Relaxed surfaces of Nb4AlC2 (Cmcm)

Miller indices refer to the conventional cell with roughly a = 3.3 Å, b = 10.5 Å, c = 11.2 Å. A slab's termination, or an adsorbate's site, needn't be the most stable one. Unless it was free, the lattice is the bulk crystal's, which may come from another functional.

A (130) slab (10 Al, 20 C and 40 Nb atoms), relaxed in PBEsol:
70
Lattice="7.1808 0 0 0 11.2399 0 0 0 25.8678" pbc="T T F"
Al 6.854 8.43 7.148
Nb 4.753 6.796 7.816
Nb 2.296 8.43 7.787
Nb 4.753 10.064 7.816
C 2.652 6.274 7.911
C 2.652 10.586 7.911
C 5.55 0.741 8.287
C 5.55 4.879 8.287
Nb 0.475 5.679 8.312
Nb 0.475 11.181 8.312
Al 1.332 2.81 8.506
Nb 3.479 1.199 8.684
Nb 3.479 4.421 8.684
Nb 5.95 2.81 8.83
Al 4.623 8.43 9.826
Nb 0.064 8.43 9.889
Nb 2.561 6.785 10.097
Nb 2.561 10.075 10.097
C 0.441 6.291 10.32
C 0.441 10.569 10.32
Nb 5.454 0.001 10.58
Nb 5.454 5.619 10.58
C 3.323 0.723 10.778
C 3.323 4.897 10.778
Nb 1.228 1.252 11.018
Nb 1.228 4.368 11.018
Nb 3.739 2.81 11.122
Al 6.308 2.81 11.382
Al 2.434 8.43 12.174
Nb 0.323 6.801 12.392
Nb 5.037 8.43 12.373
Nb 0.323 10.058 12.392
C 5.412 6.304 12.732
C 5.412 10.556 12.732
Nb 3.264 0 12.934
Nb 3.264 5.62 12.934
C 1.117 0.684 13.136
C 1.117 4.936 13.136
Nb 6.206 1.181 13.476
Nb 1.492 2.81 13.495
Nb 6.206 4.439 13.476
Al 4.095 2.81 13.693
Al 0.221 8.43 14.486
Nb 2.79 8.43 14.745
Nb 5.301 6.872 14.849
Nb 5.301 9.988 14.849
C 3.206 6.343 15.09
C 3.206 10.517 15.09
Nb 1.075 -0.001 15.288
Nb 1.075 5.621 15.288
C 6.088 0.671 15.548
C 6.088 4.949 15.548
Nb 3.968 1.165 15.771
Nb 3.968 4.455 15.771
Al 1.905 2.81 16.041
Nb 6.465 2.81 15.979
Nb 0.579 8.43 17.038
Nb 3.05 6.819 17.184
Nb 3.05 10.041 17.184
Al 5.197 8.43 17.362
Nb 6.054 0.059 17.556
Nb 6.054 5.561 17.556
C 0.979 6.361 17.58
C 0.979 10.499 17.58
C 3.877 0.654 17.957
C 3.877 4.966 17.957
Nb 1.776 1.176 18.051
Nb 4.232 2.81 18.08
Nb 1.776 4.444 18.051
Al 6.856 2.81 18.72

A (001) slab (2 Al, 4 C and 8 Nb atoms), relaxed in PBEsol with the first 5 atoms held:
14
Lattice="3.2596 0 0 1.6298 5.2591 0 0 0 24.4089" pbc="T T F"
Nb 1.63 0.898 11.399
Al 1.63 4.129 11.399
Nb 3.26 2.761 13.01
C 1.63 1.427 13.525
Nb 0 0 14.209
Nb 1.63 2.541 7.489
C 3.26 3.875 7.828
Nb 1.63 5.197 8.711
C 1.63 1.421 9.276
Nb 3.26 2.747 9.813
C 3.26 3.82 14.858
Nb 1.63 2.463 15.441
Nb 3.26 4.585 16.774
Al 3.26 1.391 17.362

A (023) slab (16 Al, 32 C and 64 Nb atoms), relaxed in PBEsol:
112
Lattice="6.5192 0 0 1.6298 19.3716 0 0 0 26.9858" pbc="T T F"
Nb 3.259 1.697 7.759
Nb 6.521 1.737 7.801
Nb 1.632 16.144 7.752
Nb 3.207 18.809 7.93
Nb 6.575 18.81 7.926
Nb 3.26 5.738 8.355
Nb 6.519 5.724 8.357
C 4.893 7.065 8.549
C 1.626 7.064 8.552
Al 1.651 3.585 8.702
Al 4.869 3.584 8.703
Al 1.629 13.534 8.845
C 3.239 16.824 8.784
C 6.542 16.827 8.78
Al 4.89 13.501 8.911
C 3.262 0.17 9.095
C 1.631 10.035 9.141
C 4.889 10.04 9.136
C 6.519 0.221 9.156
Nb 3.259 8.489 9.175
Nb 6.52 8.482 9.176
Nb 3.26 11.399 9.476
Nb 6.519 11.396 9.47
Nb 4.893 17.565 9.926
Nb 1.631 17.69 10.096
Nb 3.266 15.151 10.201
Nb 6.513 15.155 10.198
Nb 1.649 0.982 10.496
Nb 4.871 0.982 10.493
Nb 1.63 6.203 10.658
Nb 4.89 6.201 10.656
Nb 6.52 3.748 10.873
Nb 3.259 3.752 10.89
Nb 1.631 9.868 11.369
Nb 4.888 9.869 11.364
C 3.26 11.303 11.626
C 6.519 11.306 11.611
C 3.259 1.781 11.839
C 6.52 1.771 11.824
Al 3.261 7.826 11.907
Al 6.517 7.827 11.912
Nb 1.63 12.846 11.938
Nb 4.89 12.842 11.951
C 1.627 4.545 12.079
C 4.892 4.545 12.079
Al 3.306 17.839 12.125
Al 6.473 17.835 12.127
C 3.252 14.379 12.239
C 6.526 14.38 12.229
Nb 1.631 15.786 12.591
Nb 4.886 15.755 12.599
Nb 1.625 2.588 12.994
Nb 4.895 2.588 12.992
Nb 3.262 0.141 13.327
Nb 6.517 0.102 13.282
Nb 3.259 5.305 13.498
Nb 6.519 5.306 13.488
Nb 3.262 10.509 13.703
Nb 6.517 10.47 13.659
Nb 1.635 8.024 13.992
Nb 4.883 8.024 13.994
Nb 3.258 14.197 14.395
Nb 6.522 14.228 14.386
C 1.637 15.604 14.747
C 4.883 15.603 14.757
C 1.633 6.067 14.907
C 4.886 6.067 14.907
Al 1.583 12.144 14.861
Al 4.936 12.148 14.859
Nb 3.259 17.137 15.048
Nb 6.519 17.141 15.035
Al 3.261 2.785 15.074
Al 6.518 2.786 15.079
C 6.519 8.83 15.147
C 3.259 8.84 15.162
C 1.63 18.681 15.359
C 4.89 18.677 15.375
Nb 1.629 0.743 15.617
Nb 4.891 0.743 15.622
Nb 3.259 6.863 16.113
Nb 6.519 6.86 16.096
Nb 1.63 4.408 16.327
Nb 4.889 4.411 16.33
Nb 1.611 9.63 16.49
Nb 4.908 9.63 16.493
Nb 1.623 14.832 16.785
Nb 4.896 14.828 16.787
Nb 3.259 12.293 16.89
Nb 6.516 12.418 17.06
Nb 1.63 18.584 17.51
Nb 4.89 18.587 17.515
C 1.628 0.576 17.845
C 4.89 0.572 17.85
Nb 3.259 2.129 17.81
Nb 6.52 2.123 17.811
C 3.26 10.391 17.83
C 6.517 10.442 17.89
Al 3.26 16.449 18.141
Al 6.519 16.482 18.075
C 1.65 13.159 18.201
C 4.867 13.157 18.205
Al 1.609 7.027 18.284
Al 4.91 7.028 18.283
C 1.633 3.547 18.434
C 4.886 3.547 18.436
Nb 3.26 4.888 18.629
Nb 6.519 4.873 18.631
Nb 1.683 11.174 19.056
Nb 4.833 11.173 19.06
Nb 3.258 8.875 19.185
Nb 6.519 8.915 19.227
Nb 3.257 13.839 19.234

A (131) slab (10 Al, 20 C and 40 Nb atoms), relaxed in PBEsol with the first 27 atoms held:
70
Lattice="7.1808 0 0 2.2194 11.4906 0 0 0 26.2802" pbc="T T F"
Nb 2.742 10.003 11.14
C 7.768 10.625 11.499
Nb 5.681 11.07 11.885
Nb 4.764 5.288 12.06
Al 6.876 6.918 12.138
C 2.677 4.724 12.232
Nb 5.936 1.14 12.293
Nb 7.703 4.009 12.307
Nb 2.29 6.879 12.321
C 5.549 3.295 12.383
Al 1.35 1.101 12.476
Nb 3.462 2.731 12.554
Nb 4.764 8.439 12.73
C 2.677 8.884 13.115
Nb 7.703 9.507 13.475
C 5.549 10.129 13.834
Nb 3.462 10.574 14.22
Nb 2.545 4.792 14.396
Al 4.656 6.422 14.474
Nb 3.717 0.644 14.628
Nb 5.484 3.513 14.642
C 7.638 4.228 14.567
C 3.329 2.799 14.718
Nb 7.251 6.383 14.656
Al 6.311 0.605 14.811
Nb 1.242 2.235 14.889
Nb 2.545 7.943 15.065
Al 4.096 8.012 7.229
C 7.099 5.747 7.528
Nb 1.994 6.312 7.521
Al 5.902 2.192 7.617
C 2.875 4.421 7.59
Nb 3.3 2.451 7.75
Nb 4.978 5.096 7.826
Nb 6.681 7.849 7.856
Nb 0.8 3.826 7.951
Nb 1.951 9.427 8.153
C 7.042 9.9 8.407
Nb 4.898 10.425 8.95
C 2.776 11.107 9.069
Nb 5.657 0.064 9.516
Nb 0.954 1.581 9.831
Nb 7.038 5.751 9.791
Al 1.908 7.446 9.84
C 4.913 5.231 9.929
Nb 4.519 7.385 9.921
Nb 2.735 4.541 10.013
Al 3.536 1.557 10.13
C 7.772 3.753 10.074
Nb 5.658 3.205 10.194
Nb 6.996 8.936 10.446
C 4.886 9.372 10.78
C 7.652 8.403 15.436
Nb 5.508 9.021 15.77
C 3.336 9.678 16.16
Nb 8.375 10.106 16.6
Nb 7.51 4.298 16.716
Nb 3.336 3.011 16.811
Nb 1.529 0.196 16.936
Nb 5.041 5.875 16.946
C 5.439 3.755 17.022
Nb 6.279 1.822 17.112
C 1.193 2.331 17.122
Al 2.485 5.816 17.163
Al 4.097 0.317 17.342
Nb 7.48 7.335 17.292
C 5.436 7.813 17.851
Nb 3.311 8.474 17.855
C 8.294 8.962 18.379
Nb 6.323 9.505 18.647
